Relaxed crystal structures

Bi8MgGe7Se20 (Cm), no spin, relaxed in r2SCAN+rVV10:
{"group": "Cm", "cell": {"a": 14.173, "b": 8.127, "c": 16.305, "beta": 90.06}, "sites": [["Bi", "2a", 0, 0, 0], ["Bi", "2a", 0.0031, 0, 0.3682], ["Bi", "2a", 0.5016, 0, 0.3689], ["Bi", "2a", 0.4998, 0, 1.004], ["Bi", "4b", 0.2506, 0.2507, 0.3734], ["Bi", "4b", 0.2485, 0.2529, 0.0025], ["Mg", "2a", 0.8325, 0, 0.7851], ["Ge", "2a", 0.1687, 0, 0.5797], ["Ge", "2a", 0.3353, 0, 0.7748], ["Ge", "2a", 0.6742, 0, 0.5795], ["Ge", "4b", 0.0752, 0.2408, 0.7911], ["Ge", "4b", 0.4112, 0.2464, 0.5987], ["Se", "2a", 0.1627, 0, 0.8808], ["Se", "2a", 0.1673, 0, 0.2737], ["Se", "2a", 0.3323, 0, 0.4943], ["Se", "2a", 0.3347, 0, 0.099], ["Se", "2a", 0.4942, 0, 0.6873], ["Se", "2a", 0.6672, 0, 0.2745], ["Se", "2a", 0.6688, 0, 0.879], ["Se", "2a", 0.8316, 0, 0.4924], ["Se", "2a", 0.8331, 0, 0.0994], ["Se", "2a", 0.9954, 0, 0.6907], ["Se", "4b", 0.0854, 0.2522, 0.0993], ["Se", "4b", 0.0904, 0.2503, 0.493], ["Se", "4b", 0.2588, 0.252, 0.6892], ["Se", "4b", 0.4191, 0.2571, 0.8797], ["Se", "4b", 0.4195, 0.25, 0.2737]]}

Bi8CdGe7Se20 (P3m1), relaxed in r2SCAN+rVV10:
{"group": "P3m1", "cell": {"a": 8.134, "c": 16.295}, "sites": [["Bi", "1a", 0, 0, 0], ["Bi", "1a", 0, 0, 0.3668], ["Bi", "3d", 0.4999, 0.5001, 0.3675], ["Bi", "3d", 0.4998, 0.5002, 0.9969], ["Cd", "1b", "1/3", "2/3", 0.7807], ["Ge", "1c", "2/3", "1/3", 0.5824], ["Ge", "3d", 0.1666, 0.8334, 0.5856], ["Ge", "3d", 0.8332, 0.1668, 0.7797], ["Se", "1a", 0, 0, 0.6818], ["Se", "1b", "1/3", "2/3", 0.095], ["Se", "1b", "1/3", "2/3", 0.4891], ["Se", "1c", "2/3", "1/3", 0.2699], ["Se", "1c", "2/3", "1/3", 0.8752], ["Se", "3d", 0.1651, 0.8349, 0.8754], ["Se", "3d", 0.1667, 0.8333, 0.2697], ["Se", "3d", 0.5003, 0.4997, 0.6825], ["Se", "3d", 0.8324, 0.1676, 0.0952], ["Se", "3d", 0.8334, 0.1666, 0.4898]]}

PbBi8Ge7Se20 (P3m1), relaxed in r2SCAN+rVV10:
{"group": "P3m1", "cell": {"a": 8.198, "c": 16.35}, "sites": [["Pb", "1a", 0, 0, 0], ["Bi", "1b", "1/3", "2/3", 0.2216], ["Bi", "1b", "1/3", "2/3", 0.5842], ["Bi", "3d", 0.8332, 0.1668, 0.2168], ["Bi", "3d", 0.8355, 0.1645, 0.5831], ["Ge", "1c", "2/3", "1/3", 0.8086], ["Ge", "3d", 0.1748, 0.8252, 0.7961], ["Ge", "3d", 0.5043, 0.4957, 0.9964], ["Se", "1a", 0, 0, 0.3123], ["Se", "1a", 0, 0, 0.7053], ["Se", "1b", "1/3", "2/3", 0.8974], ["Se", "1c", "2/3", "1/3", 0.0928], ["Se", "1c", "2/3", "1/3", 0.4892], ["Se", "3d", 0.1646, 0.8354, 0.4868], ["Se", "3d", 0.173, 0.827, 0.0992], ["Se", "3d", 0.4942, 0.5058, 0.7045], ["Se", "3d", 0.5026, 0.4974, 0.3149], ["Se", "3d", 0.8226, 0.1774, 0.8973]]}

Bi8SnGe7Se20 (P3m1), relaxed in r2SCAN+rVV10:
{"group": "P3m1", "cell": {"a": 8.181, "c": 16.335}, "sites": [["Bi", "1a", 0, 0, 0], ["Bi", "1a", 0, 0, 0.3653], ["Bi", "3d", 0.4981, 0.5019, 0.002], ["Bi", "3d", 0.5, 0.5, 0.3682], ["Sn", "1b", "1/3", "2/3", 0.5827], ["Ge", "1c", "2/3", "1/3", 0.7743], ["Ge", "3d", 0.1591, 0.8409, 0.7887], ["Ge", "3d", 0.8287, 0.1713, 0.5895], ["Se", "1a", 0, 0, 0.6873], ["Se", "1b", "1/3", "2/3", 0.2721], ["Se", "1b", "1/3", "2/3", 0.8796], ["Se", "1c", "2/3", "1/3", 0.0967], ["Se", "1c", "2/3", "1/3", 0.4919], ["Se", "3d", 0.1637, 0.8363, 0.4874], ["Se", "3d", 0.1684, 0.8316, 0.0983], ["Se", "3d", 0.5088, 0.4912, 0.6864], ["Se", "3d", 0.832, 0.168, 0.2704], ["Se", "3d", 0.8385, 0.1615, 0.88]]}

Bi8SnGe7Se20 (P3m1), relaxed in LDA:
{"group": "P3m1", "cell": {"a": 8.061, "c": 15.789}, "sites": [["Bi", "1a", 0, 0, 0], ["Bi", "1a", 0, 0, 0.354], ["Bi", "3d", 0.4994, 0.5006, 0.0004], ["Bi", "3d", 0.5007, 0.4993, 0.357], ["Sn", "1b", "1/3", "2/3", 0.5791], ["Ge", "1c", "2/3", "1/3", 0.7778], ["Ge", "3d", 0.164, 0.836, 0.7811], ["Ge", "3d", 0.8323, 0.1677, 0.5807], ["Se", "1a", 0, 0, 0.6794], ["Se", "1b", "1/3", "2/3", 0.2567], ["Se", "1b", "1/3", "2/3", 0.8749], ["Se", "1c", "2/3", "1/3", 0.1008], ["Se", "1c", "2/3", "1/3", 0.4829], ["Se", "3d", 0.1616, 0.8384, 0.4791], ["Se", "3d", 0.1675, 0.8325, 0.1019], ["Se", "3d", 0.5061, 0.4939, 0.6822], ["Se", "3d", 0.8314, 0.1686, 0.2543], ["Se", "3d", 0.8356, 0.1644, 0.8767]]}

Bi8HgGe7Se20 (P3m1), relaxed in r2SCAN+rVV10:
{"group": "P3m1", "cell": {"a": 8.142, "c": 16.279}, "sites": [["Bi", "1a", 0, 0, 0], ["Bi", "1a", 0, 0, 0.3682], ["Bi", "3d", 0.4994, 0.5006, 0.0012], ["Bi", "3d", 0.4998, 0.5002, 0.3705], ["Hg", "1b", "1/3", "2/3", 0.5877], ["Ge", "1c", "2/3", "1/3", 0.7794], ["Ge", "3d", 0.1642, 0.8358, 0.7844], ["Ge", "3d", 0.8326, 0.1674, 0.5881], ["Se", "1a", 0, 0, 0.6867], ["Se", "1b", "1/3", "2/3", 0.2724], ["Se", "1b", "1/3", "2/3", 0.8795], ["Se", "1c", "2/3", "1/3", 0.0985], ["Se", "1c", "2/3", "1/3", 0.4925], ["Se", "3d", 0.1632, 0.8368, 0.4914], ["Se", "3d", 0.1671, 0.8329, 0.0986], ["Se", "3d", 0.5038, 0.4962, 0.6867], ["Se", "3d", 0.8318, 0.1682, 0.2724], ["Se", "3d", 0.8351, 0.1649, 0.8784]]}

Bi8NiGe7Se20 (P3m1), relaxed in r2SCAN+rVV10:
{"group": "P3m1", "cell": {"a": 8.117, "c": 16.225}, "sites": [["Bi", "1a", 0, 0, 0], ["Bi", "1a", 0, 0, 0.3693], ["Bi", "3d", 0.4996, 0.5004, 0.0007], ["Bi", "3d", 0.5012, 0.4988, 0.3741], ["Ni", "1b", "1/3", "2/3", 0.7844], ["Ge", "1c", "2/3", "1/3", 0.5776], ["Ge", "3d", 0.1742, 0.8258, 0.598], ["Ge", "3d", 0.8362, 0.1638, 0.7863], ["Se", "1a", 0, 0, 0.6892], ["Se", "1b", "1/3", "2/3", 0.1], ["Se", "1b", "1/3", "2/3", 0.4952], ["Se", "1c", "2/3", "1/3", 0.2742], ["Se", "1c", "2/3", "1/3", 0.8804], ["Se", "3d", 0.1657, 0.8343, 0.2748], ["Se", "3d", 0.1729, 0.8271, 0.8755], ["Se", "3d", 0.4851, 0.5149, 0.6958], ["Se", "3d", 0.8285, 0.1715, 0.4963], ["Se", "3d", 0.8352, 0.1648, 0.0983]]}

Bi8CdSnGe6Se20 (P3m1), no spin, relaxed in r2SCAN+rVV10:
{"group": "P3m1", "cell": {"a": 8.171, "c": 16.33}, "sites": [["Bi", "1a", 0, 0, 0], ["Bi", "1a", 0, 0, 0.3621], ["Bi", "3d", 0.4997, 0.5003, -0.0043], ["Bi", "3d", 0.501, 0.499, 0.3637], ["Sn", "1b", "1/3", "2/3", 0.5827], ["Cd", "1c", "2/3", "1/3", 0.7837], ["Ge", "3d", 0.1654, 0.8346, 0.7794], ["Ge", "3d", 0.8333, 0.1667, 0.5829], ["Se", "1a", 0, 0, 0.6807], ["Se", "1b", "1/3", "2/3", 0.2681], ["Se", "1b", "1/3", "2/3", 0.8739], ["Se", "1c", "2/3", "1/3", 0.0922], ["Se", "1c", "2/3", "1/3", 0.4872], ["Se", "3d", 0.1611, 0.8389, 0.4839], ["Se", "3d", 0.1682, 0.8318, 0.0937], ["Se", "3d", 0.5041, 0.4959, 0.6837], ["Se", "3d", 0.8312, 0.1688, 0.2661], ["Se", "3d", 0.8362, 0.1638, 0.8754]]}

CdSe (Fm-3m), no spin, relaxed in r2SCAN+rVV10:
{"group": "Fm-3m", "cell": {"a": 5.655}, "sites": [["Cd", "4a", 0, 0, 0], ["Se", "4b", 0.5, 0.5, 0.5]]}

HgSe (Fm-3m), no spin, relaxed in r2SCAN+rVV10:
{"group": "Fm-3m", "cell": {"a": 5.702}, "sites": [["Hg", "4a", 0, 0, 0], ["Se", "4b", 0.5, 0.5, 0.5]]}

Bi8HgCd7Se20 (P3m1), no spin, relaxed in r2SCAN+rVV10:
{"group": "P3m1", "cell": {"a": 8.191, "c": 16.217}, "sites": [["Bi", "1a", 0, 0, 0], ["Bi", "1a", 0, 0, 0.3703], ["Bi", "3d", 0.4999, 0.5001, 0.0002], ["Bi", "3d", 0.5003, 0.4997, 0.3686], ["Hg", "1b", "1/3", "2/3", 0.5848], ["Cd", "1c", "2/3", "1/3", 0.784], ["Cd", "3d", 0.1667, 0.8333, 0.7832], ["Cd", "3d", 0.8331, 0.1669, 0.5861], ["Se", "1a", 0, 0, 0.685], ["Se", "1b", "1/3", "2/3", 0.2722], ["Se", "1b", "1/3", "2/3", 0.8782], ["Se", "1c", "2/3", "1/3", 0.0967], ["Se", "1c", "2/3", "1/3", 0.4904], ["Se", "3d", 0.1645, 0.8355, 0.4897], ["Se", "3d", 0.1667, 0.8333, 0.0969], ["Se", "3d", 0.5012, 0.4988, 0.6851], ["Se", "3d", 0.8329, 0.1671, 0.2722], ["Se", "3d", 0.8335, 0.1665, 0.8789]]}

Bi8HgGe7Se20 (P3m1), relaxed in LDA:
{"group": "P3m1", "cell": {"a": 8.042, "c": 15.719}, "sites": [["Bi", "1a", 0, 0, 0], ["Bi", "1a", 0, 0, 0.3567], ["Bi", "3d", 0.4998, 0.5002, 0.0003], ["Bi", "3d", 0.4999, 0.5001, 0.3589], ["Hg", "1b", "1/3", "2/3", 0.5803], ["Ge", "1c", "2/3", "1/3", 0.778], ["Ge", "3d", 0.1657, 0.8343, 0.7789], ["Ge", "3d", 0.8332, 0.1668, 0.5804], ["Se", "1a", 0, 0, 0.6801], ["Se", "1b", "1/3", "2/3", 0.2563], ["Se", "1b", "1/3", "2/3", 0.876], ["Se", "1c", "2/3", "1/3", 0.1024], ["Se", "1c", "2/3", "1/3", 0.4832], ["Se", "3d", 0.1632, 0.8368, 0.4825], ["Se", "3d", 0.1669, 0.8331, 0.1024], ["Se", "3d", 0.5031, 0.4969, 0.6808], ["Se", "3d", 0.8317, 0.1683, 0.2563], ["Se", "3d", 0.8342, 0.1658, 0.8753]]}
